Relaxed structures: P4132 Nb3Al2C(100) on P63/mmc Mg(10-10)

3 cells of Nb3Al2C(100) on 10 of Mg(10-10), with [011] along [0001]; the film is strained by +4.6% and +4.6% in the plane and −2.7% along its normal. The learned potential PET-MAD placed the film on the substrate, for up to three pairs of terminations. DFT then relaxed up to 6 Å on each side of the interface, with the rest of the substrate held and the rest of the film rigid, and the same atoms of each slab alone.

The interface (42 Al, 21 C, 100 Mg and 63 Nb atoms), relaxed in r2SCAN+rVV10:
226
Lattice="0 10.473 0 -15.7088 -5.2365 0 0 0 38.4" pbc="T T F"
Mg -12.571 -1.312 6.957
Mg -9.429 -1.312 6.957
Mg -6.287 -1.312 6.957
Mg -12.571 3.925 6.957
Mg -9.429 3.925 6.957
Mg -6.287 3.925 6.957
Mg -3.146 3.925 6.957
Mg -0.004 3.925 6.957
Mg -3.146 9.161 6.957
Mg -0.004 9.161 6.957
Mg -14.142 -3.93 7.721
Mg -14.142 1.307 7.721
Mg -11 1.307 7.721
Mg -7.858 1.307 7.721
Mg -4.717 1.307 7.721
Mg -1.575 1.307 7.721
Mg -11 6.543 7.721
Mg -7.858 6.543 7.721
Mg -4.717 6.543 7.721
Mg -1.575 6.543 7.721
Mg -14.141 -1.31 9.648
Mg -10.999 -1.31 9.648
Mg -7.857 -1.31 9.648
Mg -4.716 -1.31 9.648
Mg -14.141 3.926 9.648
Mg -10.999 3.926 9.648
Mg -7.857 3.926 9.648
Mg -4.716 3.926 9.648
Mg -1.574 3.927 9.648
Mg -1.574 9.163 9.648
Mg -12.569 -3.927 10.5
Mg -12.569 1.31 10.5
Mg -9.427 1.31 10.5
Mg -6.285 1.31 10.5
Mg -3.144 1.31 10.5
Mg -0.002 1.31 10.5
Mg -9.427 6.546 10.5
Mg -6.285 6.546 10.5
Mg -3.144 6.546 10.5
Mg -0.002 6.546 10.5
Mg -12.567 -1.309 12.354
Mg -9.425 -1.309 12.354
Mg -6.284 -1.309 12.354
Mg -12.567 3.927 12.354
Mg -9.425 3.927 12.354
Mg -6.284 3.927 12.354
Mg -3.142 3.927 12.354
Mg 0 3.927 12.354
Mg -3.142 9.164 12.354
Mg 0 9.164 12.354
Mg -14.138 -3.927 13.261
Mg -14.138 1.309 13.261
Mg -10.996 1.309 13.261
Mg -7.854 1.309 13.261
Mg -4.713 1.309 13.261
Mg -1.571 1.309 13.261
Mg -10.996 6.546 13.261
Mg -7.854 6.546 13.261
Mg -4.713 6.546 13.261
Mg -1.571 6.546 13.261
Mg -11.112 -1.26 14.872
Mg -7.996 -1.3 14.897
Mg -14.128 3.836 14.929
Mg -4.679 3.972 15.084
Mg -1.702 9.176 15.12
Mg -4.853 -1.251 15.202
Mg -1.493 3.973 15.214
Mg -14.168 -1.362 15.297
Mg -10.959 3.768 15.287
Mg -7.836 3.878 15.278
Mg -15.686 -4.238 15.868
Mg -12.291 -3.972 15.872
Mg -9.321 6.548 15.948
Mg -6.361 6.548 15.87
Mg -12.691 1.25 16.106
Mg -3.071 1.385 16.131
Mg -3.191 6.743 16.071
Mg -9.194 1.194 16.335
Mg -6.117 1.449 16.27
Mg -0.088 6.841 16.299
Mg -10.156 -1.531 17.465
Mg -7.297 -1.214 17.634
Mg -13.151 4.259 17.67
Mg -3.166 4.267 17.703
Mg -14.032 -3.167 17.897
Mg -9.835 4.622 18.197
Mg -15.361 -0.513 18.32
Mg -4.529 -0.502 18.259
Mg -11.022 1.901 18.515
Mg -1.031 1.997 18.481
Mg -5.243 7.026 18.489
Mg -6.729 4.338 18.63
Mg -1.545 9.556 18.643
Mg -12.422 -0.748 18.767
Mg -1.867 6.592 19.196
Mg -7.025 1.295 19.255
Mg -14.335 2.117 19.341
Mg -11.871 -3.902 19.416
Mg -3.94 2.112 19.437
Mg -8.81 7.245 19.35
C -8.485 5.108 20.035
C -3.307 -0.024 20.072
Nb -9.549 -0.145 20.157
C -13.892 0.007 20.165
Nb -14.752 5.204 20.186
Al -6.674 -1.348 20.389
Al -11.976 3.896 20.371
Al -1.575 3.952 20.422
Nb -4.275 5.079 20.355
Nb -14.379 -2.159 20.571
Nb -9.074 3.047 20.565
Nb -3.775 8.362 20.638
Nb -1.649 0.806 21.124
Nb -12.121 0.861 21.132
Nb -6.835 6.036 21.094
Al -6.029 3.085 21.33
Al -0.784 8.38 21.29
Al -11.227 -2.065 21.364
C -15.175 -3.883 21.703
C -9.924 1.308 21.673
C -4.671 6.609 21.733
Nb -15.158 0.416 21.832
Nb -4.674 0.381 21.815
Nb -9.895 5.602 21.761
Al -8.619 -2.104 22.088
Al -13.888 3.174 22.1
Nb -7.737 0.855 22.209
Al -3.416 3.12 22.161
Nb -12.96 6.132 22.22
Nb -2.467 6.143 22.257
Nb -10.787 2.98 22.86
Nb -0.326 3.013 22.88
Nb -5.567 8.238 22.882
Al -13.11 -1.33 23.088
Al -7.868 3.881 23.08
Al -2.613 9.136 23.094
Nb -10.358 -0.068 23.422
C -6.057 -0.075 23.424
Nb -15.587 5.187 23.427
C -11.275 5.158 23.386
Nb -5.122 5.17 23.442
C -0.831 5.172 23.452
Al -2.619 1.229 23.794
Al -13.097 1.256 23.775
Al -7.854 6.465 23.769
Nb -10.808 -3.105 23.983
Nb -5.59 2.133 23.998
Nb -0.344 7.402 23.995
Nb -7.727 -0.955 24.594
Nb -12.947 4.299 24.584
Nb -2.492 4.278 24.614
Al -13.845 -3.239 24.792
Al -8.611 1.984 24.791
Al -3.381 7.232 24.803
C -9.905 -1.417 25.144
Nb -9.898 4.742 25.145
Nb -15.139 -0.488 25.157
Nb -4.67 -0.495 25.161
C -15.13 3.832 25.15
C -4.671 3.817 25.155
Al -11.189 1.998 25.506
Al -0.716 1.998 25.506
Al -5.953 7.235 25.506
Nb -12.071 -0.949 25.726
Nb -6.835 4.288 25.726
Nb -1.599 9.524 25.726
Nb -14.239 2.137 26.302
Nb -3.766 2.137 26.302
Nb -9.002 7.374 26.302
Al -6.691 1.248 26.485
Al -11.927 6.485 26.485
Al -1.454 6.485 26.485
Nb -9.473 -0.054 26.862
C -13.786 -0.041 26.876
C -3.313 -0.041 26.876
Nb -14.71 5.182 26.862
C -8.549 5.195 26.876
Nb -4.237 5.182 26.862
Al -6.697 -1.336 27.241
Al -11.934 3.901 27.241
Al -1.461 3.901 27.241
Nb -14.255 -2.206 27.46
Nb -9.019 3.03 27.46
Nb -3.783 8.267 27.46
Nb -12.095 0.848 28.052
Nb -1.622 0.848 28.052
Nb -6.859 6.084 28.052
Al -11.217 -2.091 28.244
Al -5.981 3.146 28.244
Al -0.745 8.383 28.244
C -15.127 -3.915 28.595
Nb -15.138 0.429 28.607
Nb -4.666 0.429 28.607
C -9.891 1.321 28.595
Nb -9.902 5.666 28.607
C -4.655 6.558 28.595
Al -8.662 -2.042 28.965
Al -13.898 3.194 28.965
Al -3.426 3.194 28.965
Nb -7.7 0.84 29.085
Nb -12.937 6.076 29.085
Nb -2.464 6.076 29.085
Nb -10.778 3.081 29.772
Nb -0.305 3.081 29.772
Nb -5.542 8.318 29.772
Al -13.062 -1.336 30.057
Nb -10.366 -0.067 30.121
Al -7.826 3.9 30.057
Nb -15.602 5.169 30.121
Nb -5.13 5.169 30.121
Al -2.59 9.137 30.057
C -5.952 -0.061 30.371
C -11.188 5.175 30.371
C -0.716 5.175 30.371
Al -13.003 1.486 30.72
Al -2.53 1.486 30.72
Al -7.767 6.722 30.72
Nb -10.949 -3.266 30.804
Nb -5.713 1.97 30.804
Nb -0.476 7.207 30.804
Nb -7.727 -0.757 31.284
Nb -12.963 4.479 31.284
Nb -2.49 4.479 31.284
Al -13.958 -3.418 31.508
Al -8.721 1.818 31.508
Al -3.485 7.054 31.508

The strained slab of P4132 Nb3Al2C(100) alone (42 Al, 21 C and 63 Nb atoms), relaxed in r2SCAN+rVV10:
126
Lattice="0 10.473 0 -15.7088 -5.2365 0 0 0 25.6" pbc="T T F"
Nb -9.417 -0.083 7.22
Nb -14.653 5.153 7.219
Nb -4.181 5.153 7.219
Al -6.673 -1.276 7.342
Al -11.91 3.96 7.341
Al -1.437 3.96 7.342
Nb -14.464 -2.271 7.486
Nb -9.228 2.966 7.486
Nb -3.992 8.202 7.486
C -13.28 -0.644 7.821
C -2.807 -0.644 7.821
C -8.043 4.592 7.821
Nb -12.018 0.976 8.031
Nb -1.546 0.976 8.031
Nb -6.782 6.212 8.031
Al -11.431 -1.898 8.084
Al -6.195 3.338 8.084
Al -0.959 8.575 8.084
C -15.17 -3.935 8.639
C -9.933 1.301 8.64
C -4.697 6.538 8.64
Nb -15.121 0.299 8.74
Nb -4.648 0.299 8.74
Nb -9.885 5.536 8.74
Al -8.726 -2.154 8.872
Al -13.962 3.083 8.872
Al -3.49 3.083 8.872
Nb -12.984 -4.316 9.102
Nb -7.747 0.92 9.102
Nb -2.511 6.157 9.102
Nb -10.76 2.962 9.822
Nb -0.287 2.962 9.822
Nb -5.524 8.199 9.822
Al -13.137 -1.327 9.958
Al -7.9 3.91 9.958
Al -2.664 9.146 9.958
Nb -10.378 -0.086 10.319
C -6.08 -0.076 10.269
Nb -15.614 5.15 10.319
C -11.317 5.161 10.269
Nb -5.142 5.15 10.319
C -0.844 5.161 10.269
Al -13.103 1.284 10.656
Al -2.631 1.284 10.656
Al -7.867 6.521 10.656
Nb -10.847 -3.069 10.82
Nb -5.611 2.167 10.82
Nb -0.374 7.404 10.82
Nb -7.726 -0.938 11.466
Nb -12.963 4.299 11.466
Nb -2.49 4.299 11.466
Al -13.855 -3.249 11.682
Al -8.619 1.988 11.682
Al -3.383 7.224 11.682
C -9.896 -1.429 12.015
Nb -15.124 -0.474 12.013
Nb -4.652 -0.474 12.013
C -15.132 3.807 12.015
C -4.659 3.807 12.015
Nb -9.888 4.763 12.013
Al -11.198 1.999 12.381
Al -0.726 1.999 12.381
Al -5.962 7.236 12.381
Nb -12.08 -0.948 12.602
Nb -6.844 4.289 12.602
Nb -1.608 9.525 12.602
Nb -14.248 2.139 13.177
Nb -3.775 2.139 13.177
Nb -9.011 7.375 13.177
Al -6.7 1.249 13.361
Al -11.936 6.486 13.361
Al -1.464 6.486 13.361
Nb -9.483 -0.053 13.738
Nb -14.719 5.183 13.738
Nb -4.246 5.183 13.738
C -13.795 -0.04 13.751
C -3.322 -0.04 13.751
C -8.558 5.196 13.751
Al -6.707 -1.335 14.117
Al -11.943 3.902 14.117
Al -1.47 3.902 14.117
Nb -14.264 -2.205 14.336
Nb -9.028 3.032 14.336
Nb -3.792 8.268 14.336
Nb -12.104 0.849 14.927
Nb -1.631 0.849 14.927
Nb -6.868 6.085 14.927
Al -11.226 -2.089 15.119
Al -5.99 3.147 15.119
Al -0.754 8.384 15.119
C -15.136 -3.914 15.471
Nb -15.148 0.43 15.482
Nb -4.675 0.43 15.482
C -9.9 1.322 15.471
Nb -9.911 5.667 15.482
C -4.664 6.559 15.471
Al -8.671 -2.041 15.84
Al -13.907 3.195 15.84
Al -3.435 3.195 15.84
Nb -7.71 0.841 15.961
Nb -12.946 6.077 15.961
Nb -2.473 6.077 15.961
Nb -10.787 3.083 16.648
Nb -0.315 3.082 16.648
Nb -5.551 8.319 16.648
Al -13.071 -1.335 16.933
Al -7.835 3.901 16.933
Al -2.599 9.138 16.933
Nb -10.375 -0.066 16.997
Nb -15.611 5.17 16.997
Nb -5.139 5.17 16.997
C -5.961 -0.06 17.247
C -11.197 5.176 17.247
C -0.725 5.176 17.247
Al -13.012 1.487 17.595
Al -2.54 1.487 17.595
Al -7.776 6.723 17.595
Nb -10.958 -3.265 17.679
Nb -5.722 1.972 17.679
Nb -0.485 7.208 17.679
Nb -7.736 -0.756 18.159
Nb -12.972 4.48 18.159
Nb -2.5 4.48 18.159
Al -13.967 -3.417 18.384
Al -8.73 1.819 18.384
Al -3.494 7.056 18.384

The interface (42 Al, 21 C, 100 Mg and 63 Nb atoms), relaxed in r2SCAN+rVV10:
226
Lattice="0 10.473 0 -15.7088 -5.2365 0 0 0 38.4" pbc="T T F"
Mg -12.571 -1.312 7.021
Mg -9.429 -1.312 7.021
Mg -6.287 -1.312 7.021
Mg -12.571 3.925 7.021
Mg -9.429 3.925 7.021
Mg -6.287 3.925 7.021
Mg -3.146 3.925 7.021
Mg -0.004 3.925 7.021
Mg -3.146 9.161 7.021
Mg -0.004 9.161 7.021
Mg -14.142 -3.93 7.785
Mg -14.142 1.307 7.785
Mg -11 1.307 7.785
Mg -7.858 1.307 7.785
Mg -4.717 1.307 7.785
Mg -1.575 1.307 7.785
Mg -11 6.543 7.785
Mg -7.858 6.543 7.785
Mg -4.717 6.543 7.785
Mg -1.575 6.543 7.785
Mg -14.141 -1.31 9.712
Mg -10.999 -1.31 9.712
Mg -7.857 -1.31 9.712
Mg -4.716 -1.31 9.712
Mg -14.141 3.926 9.712
Mg -10.999 3.926 9.712
Mg -7.857 3.926 9.712
Mg -4.716 3.926 9.712
Mg -1.574 3.927 9.712
Mg -1.574 9.163 9.712
Mg -12.569 -3.927 10.563
Mg -12.569 1.31 10.563
Mg -9.427 1.31 10.563
Mg -6.285 1.31 10.563
Mg -3.144 1.31 10.563
Mg -0.002 1.31 10.563
Mg -9.427 6.546 10.563
Mg -6.285 6.546 10.563
Mg -3.144 6.546 10.563
Mg -0.002 6.546 10.563
Mg -12.567 -1.309 12.418
Mg -9.425 -1.309 12.418
Mg -6.284 -1.309 12.418
Mg -12.567 3.927 12.418
Mg -9.425 3.927 12.418
Mg -6.284 3.927 12.418
Mg -3.142 3.927 12.418
Mg 0 3.927 12.418
Mg -3.142 9.164 12.418
Mg 0 9.164 12.418
Mg -14.138 -3.927 13.325
Mg -14.138 1.309 13.325
Mg -10.996 1.309 13.325
Mg -7.854 1.309 13.325
Mg -4.713 1.309 13.325
Mg -1.571 1.309 13.325
Mg -10.996 6.546 13.325
Mg -7.854 6.546 13.325
Mg -4.713 6.546 13.325
Mg -1.571 6.546 13.325
Mg -10.962 3.816 14.983
Mg -4.785 3.979 15.041
Mg -7.836 3.885 15.136
Mg -1.587 3.938 15.066
Mg -14.106 -1.258 15.223
Mg -4.777 -1.272 15.162
Mg -7.891 -1.407 15.292
Mg -1.492 9.294 15.299
Mg -14.056 3.884 15.421
Mg -10.944 -1.372 15.573
Mg -3.214 1.343 15.79
Mg -9.532 6.286 15.939
Mg -12.553 -3.969 16.047
Mg -6.267 1.392 16.011
Mg -0.046 6.644 15.986
Mg -15.536 -3.877 16.06
Mg -12.425 1.26 16.138
Mg -3.171 6.864 16.082
Mg -9.347 1.355 16.43
Mg -6.302 6.375 16.514
Mg -3.332 4.378 17.48
Mg -11.655 3.964 17.767
Mg -0.391 4.319 17.781
Mg -6.196 -1.119 17.861
Mg -1.677 1.817 18.124
Mg -3.059 -0.972 18.207
Mg -8.422 4.341 18.183
Mg -13.232 -0.958 18.29
Mg -14.141 2.039 18.445
Mg -8.654 7.502 18.372
Mg -4.377 1.785 18.489
Mg -7.195 1.517 18.881
Mg -11.88 -3.735 19.032
Mg -10.529 -0.745 19.038
Mg -1.58 6.742 18.952
Mg -0.225 9.639 18.998
Mg -5.708 4.333 19.221
Mg -14.986 -3.26 19.525
Mg -4.694 7.118 19.464
Mg -10.087 2.093 19.585
Nb -2.553 4.142 20.23
Nb -13.014 4.21 20.3
Nb -7.759 -1.015 20.355
Al -4.863 -0.293 20.399
Al -15.203 -0.246 20.372
Al -10.038 4.988 20.403
C -13.328 -4.214 20.692
C -8.178 1.025 20.733
C -2.891 6.207 20.672
Nb -12.597 1.103 20.873
Nb -2.189 1.051 20.855
Nb -7.363 6.32 20.867
Al -9.97 -2.782 21.055
Al -15.248 2.44 21.061
Al -4.809 2.403 21.147
Nb -2.541 8.354 21.242
Nb -12.948 -2.066 21.255
Nb -7.809 3.169 21.276
Nb -9.946 0.174 21.87
Nb -15.166 5.398 21.857
Nb -4.681 5.388 21.858
Al -0.38 3.074 22.009
Al -10.866 3.112 22.087
Al -5.603 8.289 22.056
C -12.109 -0.309 22.388
C -1.634 -0.348 22.359
C -6.872 4.919 22.378
Nb -6.852 0.598 22.503
Nb -12.064 5.84 22.482
Nb -1.589 5.812 22.459
Al -8.15 -2.125 22.85
Al -13.407 3.123 22.828
Al -2.909 3.114 22.813
Nb -3.814 0.131 22.996
Nb -14.281 0.155 22.987
Nb -9.044 5.394 23.002
Nb -11.236 -1.974 23.574
Nb -6.021 3.269 23.579
Nb -0.768 8.484 23.552
Al -14.17 -2.863 23.752
Al -8.931 2.369 23.774
Al -3.685 7.592 23.763
Nb -1.203 1.061 24.132
Nb -6.434 6.299 24.15
Nb -11.677 1.071 24.15
C -5.483 1.087 24.165
C -10.727 6.332 24.161
C -0.261 6.317 24.151
Al -8.931 -0.201 24.507
Al -14.169 5.04 24.498
Al -3.69 5.021 24.498
Nb -5.955 -1.109 24.726
Nb -11.195 4.137 24.732
Nb -0.727 4.123 24.712
Nb -14.288 1.971 25.323
Nb -3.809 1.974 25.326
Nb -9.048 7.212 25.331
Al -13.402 -0.975 25.512
Al -2.93 -0.975 25.512
Al -8.166 4.261 25.512
Nb -12.113 -3.725 25.868
Nb -6.877 1.512 25.868
C -12.115 2.408 25.871
C -1.642 2.408 25.871
Nb -1.641 6.748 25.868
C -6.879 7.645 25.871
Al -10.82 -0.976 26.224
Al -5.583 4.261 26.224
Al -0.347 9.497 26.224
Nb -15.176 -3.278 26.439
Nb -9.94 1.958 26.439
Nb -4.704 7.195 26.439
Nb -7.772 -1.108 26.989
Nb -13.008 4.129 26.989
Nb -2.536 4.129 26.989
Al -15.273 -0.214 27.238
Al -4.801 -0.214 27.238
Al -10.037 5.022 27.238
C -13.5 -4.135 27.583
Nb -12.545 1.07 27.599
C -8.264 1.102 27.583
Nb -2.073 1.07 27.599
Nb -7.309 6.306 27.599
C -3.028 6.338 27.583
Al -10.047 -2.88 27.961
Al -15.283 2.356 27.961
Al -4.81 2.356 27.961
Nb -12.953 -1.959 28.213
Nb -7.717 3.277 28.213
Nb -2.481 8.514 28.213
Nb -9.945 0.136 28.722
Nb -15.181 5.372 28.722
Nb -4.709 5.372 28.722
Al -10.816 3.138 28.929
Al -0.344 3.138 28.929
Al -5.58 8.375 28.929
Nb -6.913 0.587 29.222
Nb -12.149 5.824 29.222
Nb -1.677 5.824 29.222
C -12.113 -0.35 29.422
C -1.64 -0.35 29.422
C -6.877 4.887 29.422
Al -8.132 -2.181 29.708
Al -13.369 3.055 29.708
Al -2.896 3.055 29.708
Nb -14.288 0.19 29.891
Nb -3.815 0.19 29.891
Nb -9.052 5.426 29.891
Nb -11.086 -2.197 30.467
Nb -5.85 3.039 30.467
Nb -0.614 8.275 30.467
Al -14.242 -2.717 30.768
Nb -11.524 1.088 30.756
Nb -1.051 1.088 30.756
Al -9.005 2.519 30.768
Nb -6.288 6.324 30.756
Al -3.769 7.756 30.768
C -5.576 1 30.943
C -10.812 6.236 30.943
C -0.339 6.236 30.943
Al -8.944 -0.209 31.306
Al -14.18 5.028 31.306
Al -3.708 5.028 31.306
Nb -6.049 -0.87 31.438
Nb -11.285 4.367 31.438
Nb -0.812 4.367 31.438

The strained slab of P4132 Nb3Al2C(100) alone (42 Al, 21 C and 63 Nb atoms), relaxed in r2SCAN+rVV10:
126
Lattice="0 10.473 0 -15.7088 -5.2365 0 0 0 25.6" pbc="T T F"
Nb -7.685 -0.912 7.251
Al -15.26 -0.184 7.312
Al -4.788 -0.184 7.312
Nb -12.921 4.324 7.251
Nb -2.449 4.324 7.251
Al -10.024 5.053 7.312
C -13.36 -4.257 7.715
C -8.124 0.979 7.715
C -2.888 6.216 7.715
Al -9.973 -2.709 7.917
Nb -12.682 1.107 7.937
Nb -2.21 1.107 7.937
Al -15.21 2.527 7.917
Al -4.737 2.527 7.917
Nb -7.446 6.344 7.937
Nb -13.16 -2.203 8.225
Nb -7.924 3.034 8.225
Nb -2.688 8.27 8.225
Nb -15.184 -5.019 8.765
Nb -9.948 0.218 8.765
Nb -4.712 5.454 8.765
Al -10.809 3.093 8.933
Al -0.337 3.093 8.933
Al -5.573 8.329 8.933
C -12.104 -0.366 9.239
C -1.632 -0.366 9.239
C -6.868 4.871 9.239
Nb -6.835 0.572 9.457
Nb -12.072 5.809 9.457
Nb -1.599 5.809 9.457
Al -8.138 -2.082 9.739
Al -13.374 3.155 9.739
Al -2.902 3.155 9.739
Nb -14.283 0.132 9.947
Nb -3.811 0.132 9.947
Nb -9.047 5.369 9.947
Nb -11.304 -1.964 10.463
Nb -6.068 3.273 10.463
Nb -0.832 8.509 10.463
Al -14.186 -2.87 10.714
Al -8.95 2.367 10.714
Al -3.713 7.603 10.714
Nb -11.68 1.061 11.067
C -5.469 1.112 11.093
Nb -1.207 1.062 11.067
C -10.705 6.349 11.093
Nb -6.443 6.298 11.067
C -0.233 6.349 11.093
Al -8.953 -0.212 11.42
Al -14.19 5.025 11.42
Al -3.717 5.025 11.42
Nb -5.972 -1.113 11.664
Nb -11.208 4.123 11.664
Nb -0.736 4.123 11.664
Nb -14.28 1.987 12.266
Nb -3.808 1.987 12.266
Nb -9.044 7.223 12.266
Al -13.403 -0.981 12.442
Al -8.167 4.256 12.442
Al -2.931 9.492 12.442
Nb -12.114 -3.731 12.798
Nb -6.878 1.506 12.798
C -12.116 2.402 12.8
C -1.643 2.402 12.8
Nb -1.641 6.742 12.798
C -6.88 7.639 12.8
Al -10.821 -0.981 13.153
Al -5.584 4.255 13.153
Al -0.348 9.492 13.153
Nb -15.177 -3.284 13.369
Nb -9.941 1.953 13.369
Nb -4.704 7.189 13.369
Nb -7.773 -1.113 13.919
Nb -13.009 4.123 13.919
Nb -2.537 4.123 13.919
Al -15.274 -0.22 14.168
Al -4.801 -0.22 14.168
Al -10.038 5.017 14.168
C -13.501 -4.14 14.513
Nb -12.546 1.064 14.528
C -8.265 1.096 14.513
Nb -2.074 1.064 14.528
Nb -7.31 6.3 14.528
C -3.029 6.333 14.513
Al -10.047 -2.886 14.891
Al -15.284 2.351 14.891
Al -4.811 2.351 14.891
Nb -12.954 -1.965 15.143
Nb -7.718 3.271 15.143
Nb -2.482 8.508 15.143
Nb -9.946 0.13 15.651
Nb -15.182 5.367 15.651
Nb -4.71 5.367 15.651
Al -10.817 3.132 15.858
Al -0.344 3.132 15.858
Al -5.581 8.369 15.858
Nb -6.914 0.582 16.151
Nb -12.15 5.818 16.151
Nb -1.678 5.818 16.151
C -12.114 -0.355 16.352
C -1.641 -0.355 16.352
C -6.877 4.881 16.352
Al -8.133 -2.187 16.638
Al -13.37 3.05 16.638
Al -2.897 3.05 16.638
Nb -14.289 0.184 16.821
Nb -3.816 0.184 16.821
Nb -9.053 5.42 16.821
Nb -11.087 -2.203 17.397
Nb -5.851 3.033 17.397
Nb -0.615 8.27 17.397
Al -14.242 -2.723 17.698
Nb -11.525 1.082 17.686
Nb -1.052 1.082 17.686
Al -9.006 2.514 17.698
Nb -6.288 6.318 17.686
Al -3.77 7.75 17.698
C -5.577 0.994 17.872
C -10.813 6.231 17.872
C -0.34 6.231 17.872
Al -8.945 -0.214 18.236
Al -14.181 5.022 18.236
Al -3.708 5.022 18.236
Nb -6.05 -0.876 18.367
Nb -11.286 4.361 18.367
Nb -0.813 4.361 18.367
